Relaxed structures: TiN on Cd2SeTe(110)

The contact is strained to fit the semiconductor's face, in one or more orientations, and the learned potential PET-MAD chose the terminations. DFT then relaxed each cell, with the semiconductor's middle held.

A periodic cell with two interfaces (Cd20N39Se14Te11Ti42), relaxed in r2SCAN:
126
Lattice="0 6.3242 0 -9.0015 0 0 2.347 -0.4768 39.9484" pbc="T T T"
Te -6.751 1.581 0
Te -2.25 1.581 0
Cd -4.501 6.213 0
Cd 0 6.213 0
Cd -6.751 3.273 2.25
Cd -2.25 3.273 2.25
Se -4.501 4.744 2.25
Se 0 4.744 2.25
Te -6.751 1.581 4.5
Te -2.25 1.581 4.5
Cd -4.501 6.213 4.5
Cd 0 6.213 4.5
Cd -6.752 3.361 6.675
Se -4.448 4.717 6.714
Se -0.054 4.717 6.714
Cd -2.251 3.117 6.898
Cd -4.304 0.01 8.84
Cd -0.2 0.01 8.84
Te -6.753 1.46 8.778
Te -2.252 1.776 9.389
Cd -6.754 3.69 10.374
Se -4.436 4.642 10.946
Se -0.069 4.644 10.946
Se -6.752 0.572 12.5
Ti -5.092 5.072 13.425
Ti 0.574 5.089 13.426
N -6.751 3.644 13.539
N -3.714 0.505 13.583
N -0.787 0.503 13.58
Ti -5.09 2.15 13.64
Ti 0.598 2.162 13.639
N -3.694 3.588 13.623
N -0.809 3.591 13.623
Ti -2.248 2.027 13.707
Ti -2.255 5.236 13.659
N -2.25 2.041 15.645
N -5.258 2.053 15.591
N 0.757 2.055 15.59
Ti -6.751 3.71 15.62
N -5.256 5.221 15.555
N -2.252 5.226 15.619
N 0.752 5.221 15.556
Ti -6.751 0.41 15.697
Ti -3.836 0.438 15.665
Ti -0.669 0.442 15.664
Ti -3.826 3.667 15.699
Ti -0.678 3.667 15.699
N -6.752 0.471 17.692
Ti -2.249 2.036 17.73
Ti -5.199 2.056 17.689
Ti 0.697 2.058 17.69
N -6.752 3.634 17.712
Ti -5.208 5.218 17.703
Ti -2.251 5.217 17.715
Ti 0.701 5.219 17.702
N -3.749 0.47 17.75
N -0.753 0.471 17.751
N -3.739 3.633 17.765
N -0.764 3.634 17.766
Ti -6.751 0.467 19.781
Ti -3.762 0.47 19.826
Ti -0.739 0.468 19.827
N -5.251 2.05 19.804
N -2.25 2.057 19.827
N 0.749 2.05 19.802
Ti -6.753 3.635 19.775
Ti -3.763 3.637 19.824
Ti -0.736 3.635 19.822
N -5.253 5.212 19.808
N -2.251 5.212 19.829
N 0.751 5.213 19.807
N -6.748 3.631 21.831
N -6.75 0.476 21.863
N -3.747 0.472 21.929
N -0.754 0.473 21.927
Ti -5.272 2.047 21.906
Ti 0.779 2.047 21.901
N -3.756 3.635 21.888
N -0.748 3.635 21.887
Ti -5.282 5.214 21.908
Ti -2.254 5.218 21.946
Ti 0.786 5.213 21.907
Ti -2.257 2.068 21.952
Ti -3.693 0.435 23.948
Ti -0.8 0.438 23.926
Ti -6.757 3.663 23.878
Ti -6.751 0.431 23.966
N -5.248 2.047 23.989
N 0.743 2.048 23.977
Ti -3.679 3.69 23.963
Ti -0.815 3.694 23.966
N -5.238 5.223 24.019
N 0.739 5.225 24.017
N -2.248 2.048 24.086
N -2.248 5.232 24.121
Ti -5.361 2.153 25.933
Ti 0.852 2.151 25.915
N -6.76 3.577 25.939
N -6.756 0.525 25.972
N -3.826 3.627 26.038
Ti -5.372 5.066 26.048
Ti 0.88 5.096 26.041
Ti -2.257 2.292 26.086
N -0.671 3.626 26.054
Ti -2.244 4.954 26.266
Se -3.853 0.509 27.124
Se -0.629 0.518 27.18
Te -6.595 4.433 28.731
Se -2.327 4.017 28.768
Cd 0.023 3.131 29.325
Te -4.402 1.315 30.682
Cd -2.395 5.747 30.954
Te 0.04 0.989 31.064
Cd -6.484 5.917 31.211
Cd -4.372 2.691 33.114
Cd 0.061 2.829 33.222
Se -6.635 4.215 33.247
Se -2.185 4.275 33.194
Te -4.404 1.104 35.448
Te 0.097 1.104 35.448
Cd -6.655 5.736 35.448
Cd -2.154 5.736 35.448
Cd -4.404 2.797 37.698
Cd 0.097 2.797 37.698
Se -6.655 4.267 37.698
Se -2.154 4.267 37.698

A periodic cell with two interfaces (Cd43N75Se28Te20Ti85), relaxed in r2SCAN:
251
Lattice="4.5008 6.3242 0 -13.5023 6.3242 0 -0.0058 -3.5916 39.9883" pbc="T T T"
Te -2.25 1.581 0
Cd -9.002 6.213 0
Cd -4.501 6.213 0
Cd 0 6.213 0
Te -11.252 7.905 0
Te -6.751 7.905 0
Te -2.25 7.905 0
Cd -9.002 12.537 0
Cd -6.751 3.273 2.25
Cd -2.25 3.273 2.25
Cd 2.25 3.273 2.25
Se -9.002 4.744 2.25
Se -4.501 4.744 2.25
Se 0 4.743 2.25
Cd -6.751 9.598 2.25
Se -9.002 11.068 2.25
Cd 0 -0.111 4.5
Te -2.25 1.581 4.5
Cd -9.002 6.213 4.5
Cd -4.501 6.213 4.5
Cd 0 6.213 4.5
Te -11.252 7.905 4.5
Te -6.751 7.905 4.5
Te -2.25 7.905 4.5
Se -9 10.953 6.647
Se -8.974 4.687 6.74
Se -4.533 4.685 6.716
Se -0.022 4.716 6.724
Cd 2.195 3.22 6.801
Cd -2.278 3.275 6.771
Cd -6.704 9.556 6.787
Cd -6.736 3.081 6.935
Cd 0.052 0.219 8.366
Cd -4.363 6.511 8.592
Cd -0.08 6.434 8.717
Cd -9.102 6.49 8.65
Te -2.235 1.587 9.073
Te -6.753 7.888 9.055
Te -11.322 8.073 9.194
Te -2.216 8.018 9.373
Cd -1.798 1.738 11.874
Cd -7.098 8.257 11.92
Cd 1.268 2.382 12.045
Se 0.739 5.273 12.05
Se -12.081 4.637 12.146
Se -3.863 4.128 12.205
Se -9.382 7.032 12.231
Se -7.381 4.158 12.277
Se -4.602 7.401 12.319
Ti -0.575 4.582 14.149
Ti -3.488 5.942 14.135
Ti -3.708 8.851 14.139
Ti -0.355 1.68 14.234
Ti -3.081 2.944 14.194
Ti -5.697 4.186 14.157
Ti 4.456 5.019 14.189
Ti -8.395 5.594 14.173
Ti 1.765 6.253 14.156
Ti -11.061 6.878 14.159
Ti -6.386 10.119 14.237
N 0.672 0.27 15.222
N -2.342 4.509 15.192
N 2.777 4.906 15.239
N -10.136 5.379 15.209
N -2.719 7.465 15.198
N -2.065 1.518 15.29
N -4.731 2.818 15.271
N 0.304 3.225 15.279
N -7.44 4.088 15.289
N -5.031 5.713 15.281
N 0.094 6.091 15.263
N -5.359 8.777 15.289
N -8.028 10.018 15.299
N -7.738 6.961 15.377
N -10.475 8.238 15.364
Ti -3.793 1.343 16.424
Ti -6.436 2.633 16.422
Ti -1.654 6.073 16.371
Ti -4.432 7.345 16.448
Ti -7.083 8.51 16.417
Ti -9.77 9.766 16.396
Ti -1.028 0.16 16.513
Ti 1.309 1.85 16.465
Ti -1.412 3.104 16.531
Ti -9.139 4.013 16.508
Ti -3.978 4.361 16.544
Ti 1.118 4.706 16.464
Ti -11.813 5.264 16.503
Ti -6.658 5.604 16.454
Ti -9.441 6.865 16.489
N -0.049 -1.271 17.726
N -2.755 -0.018 17.722
N -5.46 1.252 17.707
N -8.153 2.527 17.711
N -3.067 2.922 17.748
N 2.067 3.36 17.732
N -10.848 3.798 17.721
N -5.742 4.194 17.729
N -0.658 4.64 17.713
N -3.339 5.917 17.71
N -6.062 7.167 17.73
N -8.749 8.435 17.726
N -0.358 1.695 17.758
N -8.431 5.48 17.762
N -11.159 6.756 17.767
Ti -7.754 7.022 18.941
Ti -10.455 8.29 18.946
Ti 0.636 0.278 19.006
Ti -2.061 1.545 18.96
Ti -4.739 2.819 18.96
Ti 0.355 3.221 18.979
Ti -7.455 4.058 18.974
Ti -2.357 4.504 19.003
Ti 2.754 4.92 18.98
Ti -10.166 5.326 19.021
Ti -5.058 5.766 18.974
Ti 0.038 6.164 18.957
Ti -2.646 7.423 18.95
Ti -5.35 8.721 18.959
Ti -8.053 9.987 18.964
N -1.052 0.149 20.19
N -3.756 1.399 20.194
N 1.351 1.836 20.198
N -6.449 2.661 20.18
N -1.353 3.094 20.199
N 3.75 3.513 20.184
N -9.15 3.936 20.184
N -4.051 4.35 20.194
N 1.04 4.779 20.181
N -11.856 5.206 20.196
N -6.751 5.623 20.188
N -1.646 6.048 20.189
N -9.445 6.897 20.188
N -4.349 7.306 20.178
N -7.05 8.574 20.18
Ti -0.038 -1.26 21.404
Ti -2.736 -0.003 21.394
Ti -5.466 1.262 21.393
Ti -0.357 1.693 21.424
Ti -8.168 2.541 21.386
Ti -3.055 2.944 21.435
Ti 2.05 3.393 21.392
Ti -10.845 3.808 21.398
Ti -5.734 4.213 21.398
Ti -0.651 4.655 21.426
Ti -8.441 5.486 21.385
Ti -3.343 5.898 21.4
Ti -11.162 6.764 21.41
Ti -6.052 7.172 21.398
Ti -8.757 8.442 21.404
N -7.451 4.075 22.639
N 2.772 4.931 22.648
N -10.157 5.351 22.649
N -5.05 5.763 22.646
N -7.756 7.034 22.646
N -2.656 7.444 22.644
N -5.376 8.728 22.637
N 0.644 0.297 22.672
N -2.054 1.563 22.68
N -4.751 2.805 22.662
N 0.349 3.243 22.667
N -2.346 4.499 22.664
N 0.051 6.178 22.65
N -10.461 8.304 22.663
N -8.052 9.984 22.663
Ti -1.064 0.191 23.915
Ti -3.772 1.362 23.894
Ti 1.359 1.856 23.931
Ti -6.448 2.653 23.891
Ti 3.738 3.504 23.901
Ti -9.161 3.927 23.881
Ti -4.016 4.362 23.933
Ti 1.101 4.802 23.898
Ti -11.875 5.217 23.918
Ti -6.763 5.625 23.877
Ti -1.658 6.013 23.95
Ti -9.449 6.884 23.892
Ti -4.377 7.356 23.859
Ti -7.046 8.588 23.925
Ti -1.378 3.141 23.972
N -0.041 -1.24 25.103
N -2.742 0.031 25.149
N -8.166 2.526 25.123
N -3.077 2.934 25.139
N -10.875 3.814 25.145
N -5.729 4.217 25.074
N -0.602 4.657 25.091
N -8.465 5.48 25.099
N -3.387 5.95 25.081
N -11.17 6.774 25.124
N -6.065 7.171 25.126
N -8.758 8.425 25.13
N -5.459 1.258 25.159
N -0.371 1.737 25.151
N 2.072 3.363 25.16
Ti -1.718 -1.39 26.182
Ti -7.2 1.063 26.233
Ti -4.744 2.815 26.241
Ti 0.353 3.315 26.248
Ti -7.446 4.09 26.161
Ti -10.163 5.345 26.19
Ti -5.055 5.794 26.187
Ti -4.445 -0.129 26.274
Ti -2.113 1.595 26.331
Ti -9.826 2.402 26.289
Ti -7.753 7.003 26.261
Ti -10.434 8.253 26.318
Ti 0.622 0.322 26.372
Ti -12.594 3.649 26.354
Se -9.13 4.114 28.116
Cd -1.867 5.219 28.132
Se -0.205 -1.272 28.184
Se -4.322 7.15 28.213
Se -3.933 1.609 28.279
Se -0.354 2.037 28.268
Se -8.492 8.169 28.309
Cd -6.027 4.567 28.503
Cd 1.25 4.855 28.553
Cd -11.078 6.376 28.683
Te -2.322 4.41 30.874
Cd -8.909 9.129 30.89
Cd -4.322 2.434 30.981
Te -11.284 4.644 31.022
Cd -0.23 2.587 31.124
Cd -9.076 2.941 31.08
Te 2.112 4.123 31.1
Te -6.577 4.149 31.174
Cd -2.307 -0.376 33.234
Cd -2.319 6.004 33.205
Se -4.523 7.542 33.185
Se -8.944 7.576 33.164
Se -4.514 1.08 33.266
Se -0.079 1.084 33.294
Cd -6.738 6.071 33.266
Cd -11.197 6.14 33.354
Te -2.256 -2.011 35.488
Cd -9.007 2.622 35.488
Cd -4.507 2.622 35.488
Cd -0.006 2.622 35.488
Te -11.258 4.313 35.488
Te -6.757 4.313 35.488
Te -2.256 4.313 35.488
Cd -9.007 8.946 35.488
Cd -2.256 -0.318 37.738
Se -9.007 1.152 37.738
Se -4.507 1.152 37.738
Se -0.006 1.152 37.738
Cd -11.258 6.006 37.738
Cd -6.757 6.006 37.738
Cd -2.256 6.006 37.738
Se -9.007 7.476 37.738

A periodic cell with two interfaces (Cd33N55Se21Te16Ti62), relaxed in r2SCAN:
187
Lattice="4.5008 6.3242 0 -9.0015 6.3242 0 -1.6316 1.2986 39.8205" pbc="T T T"
Te -2.25 1.58 0
Cd -4.501 6.213 0
Cd 0 6.213 0
Te -6.751 7.905 0
Te -2.25 7.905 0
Cd -4.501 12.537 0
Cd -2.25 3.273 2.25
Se -4.501 4.744 2.25
Se 0 4.744 2.25
Cd -6.751 9.598 2.25
Cd -2.25 9.598 2.25
Se -4.501 11.068 2.25
Cd -4.501 6.213 4.5
Cd 0 6.213 4.5
Te -6.751 7.905 4.5
Te -2.25 7.905 4.5
Te 2.25 7.905 4.5
Cd -4.501 12.537 4.5
Se -4.524 10.76 6.442
Cd -2.08 9.595 6.73
Cd -2.207 3.316 6.771
Se -4.423 4.81 6.81
Cd -6.969 9.64 6.755
Se -0.073 4.896 6.877
Cd -4.426 12.606 8.189
Te 2.333 7.706 8.896
Te -6.819 7.851 8.915
Cd -4.425 6.336 9.078
Te -2.312 8.195 9.084
Cd -0.15 6.423 9.279
Cd -1.304 1.253 11.56
Se -4.693 6.476 11.822
Cd -7.101 7.691 11.793
Se 2.083 4.218 11.927
Se -3.792 11.264 11.886
Se -3.553 3.24 11.981
Cd -2.704 8.363 12.032
Te -0.7 6.035 12.094
Ti 1.619 5.973 13.802
Ti -8.851 6.608 13.835
Ti -0.447 8.254 13.836
Ti -5.268 10.135 13.845
Ti -2.044 2.667 13.895
Ti 0.961 3.159 13.89
Ti -3.945 4.952 13.884
Ti -2.46 10.64 13.885
N -0.342 2.025 14.924
N 1.25 7.771 14.887
N -0.76 10.073 14.874
N -5.656 11.809 14.917
N -2.405 4.313 14.972
N 0.551 4.832 14.994
N -7.315 6.005 14.965
N -4.373 6.537 15.024
N -6.476 8.972 14.982
N -3.653 9.557 14.979
N -1.536 7.238 15.086
Ti -4.802 8.171 15.985
Ti -0.766 3.767 16.134
Ti -5.712 5.452 16.122
Ti -2.707 6.045 16.122
Ti 0.092 6.556 16.112
Ti 2.921 7.164 16.101
Ti -7.669 7.743 16.107
Ti -2.007 8.93 16.133
Ti -3.678 3.138 16.183
Ti -6.827 10.658 16.238
Ti -4.089 11.229 16.239
N -1.99 2.58 17.384
N 0.886 3.158 17.402
N -4.031 4.866 17.396
N -1.158 5.454 17.399
N 1.702 6.051 17.42
N -8.937 6.626 17.406
N -6.058 7.188 17.371
N -3.229 7.755 17.374
N -0.362 8.332 17.414
N -5.255 10.053 17.428
N -2.407 10.642 17.413
Ti -0.339 2.006 18.642
Ti -2.39 4.294 18.64
Ti 0.445 4.885 18.63
Ti -7.277 6.027 18.635
Ti -4.445 6.595 18.628
Ti -1.578 7.177 18.608
Ti 1.282 7.773 18.647
Ti -6.469 8.919 18.618
Ti -3.643 9.495 18.618
Ti -0.772 10.08 18.667
Ti -5.68 11.813 18.687
N -3.641 3.141 19.836
N -0.767 3.717 19.832
N -5.678 5.448 19.846
N -2.811 6.03 19.837
N 0.049 6.592 19.835
N 2.913 7.185 19.848
N -7.715 7.735 19.835
N -4.853 8.321 19.844
N -2.005 8.888 19.846
N -6.903 10.618 19.848
N -4.042 11.195 19.854
Ti -2.003 2.566 21.03
Ti 0.857 3.129 21.018
Ti -4.051 4.849 21.009
Ti -1.184 5.418 21.023
Ti 1.68 6.017 21.033
Ti -6.102 7.144 21.03
Ti -0.369 8.301 21.042
Ti -8.974 6.578 21.052
Ti -3.233 7.739 21.072
Ti -5.277 10.012 21.076
Ti -2.406 10.632 21.067
N -0.362 1.979 22.291
N -2.419 4.266 22.276
N 0.432 4.861 22.268
N -7.321 6.004 22.312
N -4.451 6.59 22.285
N -1.602 7.163 22.292
N 1.259 7.727 22.284
N -6.499 8.872 22.299
N -3.642 9.462 22.312
N -0.791 10.034 22.297
N -5.684 11.744 22.286
Ti -3.67 3.131 23.517
Ti -0.778 3.679 23.532
Ti -5.643 5.478 23.53
Ti -2.799 5.961 23.513
Ti -0.006 6.591 23.531
Ti 2.896 7.119 23.514
Ti -7.717 7.716 23.536
Ti -6.957 10.634 23.514
Ti -4.851 8.356 23.624
Ti -2.056 8.865 23.594
Ti -4.024 11.139 23.603
N -2.017 2.527 24.713
N -4.049 4.844 24.74
N 1.657 5.995 24.723
N -8.966 6.551 24.74
N -8.154 9.398 24.732
N -5.325 10.034 24.701
N -2.386 10.646 24.742
N -1.189 5.4 24.765
N -6.103 7.178 24.782
N -3.236 7.652 24.767
N -0.408 8.314 24.776
Ti -2.438 4.256 25.843
Ti 0.466 4.813 25.815
Ti 1.227 7.697 25.794
Ti -0.85 10.017 25.833
Ti -0.424 1.95 25.884
Ti -4.43 6.543 25.877
Ti -6.512 8.925 25.888
Ti -5.719 11.698 25.872
Ti -7.331 6.016 25.956
Ti -1.627 7.116 25.962
Se -2.972 5.747 27.804
Se 0.349 6.41 27.788
Se -5.983 7.251 27.85
Se -1.988 9.131 27.783
Se -4.708 12.875 27.843
Cd -4.607 9.929 27.873
Cd -2.754 2.801 28.168
Cd -8.379 9.684 28.156
Cd -1.732 7.816 30.565
Te -4.053 9.365 30.734
Te -3.803 2.891 30.792
Cd -6.092 7.473 30.764
Te -8.352 9.175 30.897
Cd -1.615 1.405 31.508
Se -1.651 6.2 32.92
Se -6.092 6.024 33.027
Cd -3.797 4.628 33.08
Cd 0.481 4.634 33.094
Cd -3.787 10.844 33.068
Se -6.131 12.185 33.253
Te -3.882 2.879 35.32
Cd -6.132 7.512 35.32
Cd -1.632 7.512 35.32
Cd 2.869 7.512 35.32
Te -8.383 9.203 35.32
Te -3.882 9.203 35.32
Cd -3.882 4.572 37.57
Cd 0.619 4.572 37.57
Se -6.132 6.042 37.57
Se -1.632 6.042 37.57
Cd -3.882 10.896 37.57
Se -6.132 12.366 37.57

A periodic cell with two interfaces (Cd38N76Se23Te20Ti81), relaxed in r2SCAN:
238
Lattice="9.0015 0 0 0 12.6484 0 3.9773 -1.8821 36.1526" pbc="T T T"
Te 2.25 1.581 0
Te 6.751 1.581 0
Cd 0 6.213 0
Cd 4.501 6.213 0
Te 2.25 7.905 0
Te 6.751 7.905 0
Cd 0 12.537 0
Cd 4.501 12.537 0
Cd 2.25 3.273 2.25
Cd 6.751 3.273 2.25
Se 4.501 4.744 2.25
Se 9.002 4.744 2.25
Cd 2.25 9.598 2.25
Cd 6.751 9.598 2.25
Se 4.501 11.068 2.25
Se 9.002 11.068 2.25
Cd 4.501 -0.111 4.5
Cd 9.002 -0.111 4.5
Te 2.25 1.581 4.5
Te 6.751 1.581 4.5
Cd 4.501 6.213 4.5
Cd 9.002 6.213 4.5
Te 2.25 7.905 4.5
Te 6.751 7.905 4.5
Se 8.945 10.744 6.459
Se 4.467 4.72 6.64
Cd 6.814 3.391 6.704
Cd 2.37 9.66 6.66
Cd 2.263 3.213 6.756
Se 9.143 4.794 6.793
Se 4.464 11.216 6.763
Cd 6.533 9.463 6.903
Cd 0.995 6.891 8.476
Cd 8.868 12.146 8.614
Te 7.334 7.565 8.942
Te 3.413 8.297 9.097
Cd 3.95 -0.017 9.168
Te 1.531 1.565 9.163
Cd 4.702 5.558 9.184
Te 5.627 2.537 9.306
Se 6.499 11.856 9.608
Cd 7.418 4.787 10.671
Se 9.622 10.257 10.65
Se 1.498 5.927 11.084
Ti 4.641 3.719 11.649
Ti 2.049 -0.366 11.719
N 3.894 0.267 11.693
Ti 6.01 1.018 11.676
Ti 4.05 6.658 11.721
Ti 3.031 9.46 11.703
N 7.914 1.699 11.758
Ti 9.857 2.428 11.805
N 2.85 3.107 11.756
N 5.919 7.271 11.807
Ti 7.757 7.879 11.752
N 4.876 10.108 11.781
Ti 6.712 10.729 11.759
N 6.408 -0.451 13.082
N 10.383 0.97 13.083
Ti 3.375 1.688 13.092
N 5.385 2.415 13.057
N 4.367 5.198 13.064
N 3.344 8.021 13.072
N 7.4 9.382 13.095
N 2.409 10.836 13.109
Ti 4.388 11.558 13.121
Ti 8.364 0.351 13.193
Ti 7.445 3.056 13.182
N 9.367 3.748 13.204
Ti 2.303 4.462 13.165
Ti 6.396 5.94 13.24
N 8.332 6.643 13.208
Ti 5.382 8.698 13.164
Ti 9.383 10.149 13.226
Ti 10.328 7.261 13.258
Ti 1.891 -0.409 14.594
Ti 5.857 0.971 14.572
N 7.874 1.671 14.645
N 2.883 3.09 14.646
Ti 4.865 3.789 14.569
N 6.869 4.477 14.643
Ti 8.855 5.2 14.578
N 1.85 5.91 14.633
Ti 3.843 6.612 14.58
N 9.874 8.721 14.637
Ti 2.883 9.41 14.589
Ti 6.885 10.792 14.622
N 3.877 0.286 14.654
Ti 9.915 2.338 14.654
N 5.867 7.289 14.678
Ti 7.87 8.061 14.654
N 4.876 10.119 14.676
N 8.886 11.509 14.653
N 6.372 -0.423 16.128
N 5.374 2.386 16.122
Ti 7.366 3.095 16.148
N 9.373 3.78 16.142
Ti 2.356 4.533 16.129
N 4.365 5.193 16.123
N 8.373 6.6 16.148
N 3.37 8.005 16.132
N 2.38 10.82 16.129
Ti 8.377 0.254 16.152
N 10.388 0.966 16.157
Ti 3.385 1.689 16.172
Ti 6.373 5.882 16.179
Ti 10.367 7.309 16.156
Ti 5.366 8.7 16.188
N 7.367 9.427 16.159
Ti 9.39 10.113 16.178
Ti 4.379 11.511 16.183
Ti 10.878 -0.414 17.629
N 3.878 0.278 17.629
Ti 5.868 0.98 17.633
N 7.88 1.671 17.631
Ti 9.878 2.387 17.635
N 2.869 3.092 17.628
Ti 4.872 3.785 17.637
N 6.872 4.486 17.629
Ti 8.879 5.188 17.649
N 10.873 5.901 17.642
Ti 3.876 6.599 17.641
N 5.867 7.304 17.639
Ti 7.858 8.004 17.633
N 9.876 8.707 17.638
N 4.875 10.115 17.639
Ti 6.862 10.81 17.643
N 8.876 11.513 17.64
Ti 2.887 9.424 17.652
N 6.374 -0.423 19.141
Ti 8.374 0.25 19.114
N 10.374 0.971 19.125
Ti 3.383 1.655 19.122
N 5.376 2.371 19.118
Ti 7.366 3.089 19.082
N 9.375 3.781 19.122
Ti 2.377 4.482 19.117
N 4.373 5.204 19.127
Ti 6.375 5.902 19.083
N 8.374 6.604 19.137
Ti 10.364 7.326 19.105
N 3.371 8.014 19.143
Ti 5.37 8.714 19.092
N 7.372 9.413 19.148
Ti 9.385 10.106 19.12
N 2.378 10.811 19.14
Ti 4.373 11.527 19.116
N 3.885 0.272 20.63
N 7.872 1.664 20.598
Ti 9.853 2.381 20.603
N 2.866 3.1 20.612
Ti 4.885 3.794 20.61
N 6.878 4.489 20.584
Ti 8.875 5.189 20.639
N 10.872 5.914 20.631
N 5.876 7.303 20.581
N 9.883 8.703 20.631
N 4.869 10.134 20.619
N 8.873 11.49 20.628
Ti 10.878 -0.455 20.651
Ti 5.895 0.987 20.662
Ti 3.867 6.619 20.657
Ti 7.885 7.999 20.664
Ti 2.877 9.413 20.689
Ti 6.868 10.813 20.687
N 10.353 0.933 22.118
Ti 3.371 1.691 22.059
Ti 7.377 3.073 22.135
N 9.377 3.793 22.145
N 4.374 5.207 22.146
Ti 6.376 5.871 22.138
Ti 10.377 7.243 22.138
Ti 5.382 8.732 22.113
Ti 9.364 10.15 22.095
Ti 4.365 -1.016 22.247
N 6.368 -0.414 22.203
Ti 8.327 0.238 22.177
N 5.382 2.38 22.157
Ti 11.395 4.464 22.229
N 8.378 6.577 22.153
N 3.373 8.029 22.177
N 7.391 9.399 22.184
N 11.387 10.833 22.2
N 8.894 -1.164 23.524
N 7.844 1.662 23.506
Ti 9.713 2.314 23.467
N 2.886 3.034 23.517
Ti 5.006 3.805 23.481
N 6.904 4.497 23.495
Ti 8.85 5.162 23.532
N 10.945 5.9 23.517
Ti 3.874 6.683 23.524
N 5.838 7.271 23.457
Ti 7.638 7.91 23.547
N 4.93 10.167 23.503
Ti 10.755 -0.448 23.552
Ti 5.942 1.038 23.611
Ti 3.155 9.497 23.581
Ti 6.933 10.753 23.596
N 3.798 0.387 23.684
Ti 3.133 1.767 24.91
Cd 9.856 7.437 25.301
Se 7.535 9.171 25.624
Se 5.25 2.748 25.722
Se 9.795 3.231 25.706
Se 3.404 8.263 25.69
Te 11.012 -0.36 26.695
Te 6.324 -0.313 26.698
Te 6.102 6.021 27.014
Cd 4.247 10.487 27.098
Cd 8.638 10.893 27.347
Cd 8.07 4.177 27.572
Cd 3.785 4.655 27.648
Te 10.333 5.98 27.675
Cd 6.088 1.166 29.191
Cd 10.691 1.254 29.237
Cd 6.333 7.62 29.281
Se 4.131 9.215 29.448
Se 8.507 9.263 29.448
Se 3.905 2.73 29.481
Cd 10.831 7.943 29.539
Se 8.372 2.559 29.599
Te 6.228 -0.302 31.652
Te 10.728 -0.302 31.652
Cd 3.977 4.331 31.652
Cd 8.478 4.331 31.652
Te 6.228 6.023 31.652
Te 10.728 6.023 31.652
Cd 3.977 10.655 31.652
Cd 8.478 10.655 31.652
Cd 6.228 1.391 33.902
Cd 10.728 1.391 33.902
Se 3.977 2.861 33.902
Se 8.478 2.861 33.902
Cd 6.228 7.716 33.902
Cd 10.728 7.716 33.902
Se 3.977 9.186 33.902
Se 8.478 9.186 33.902
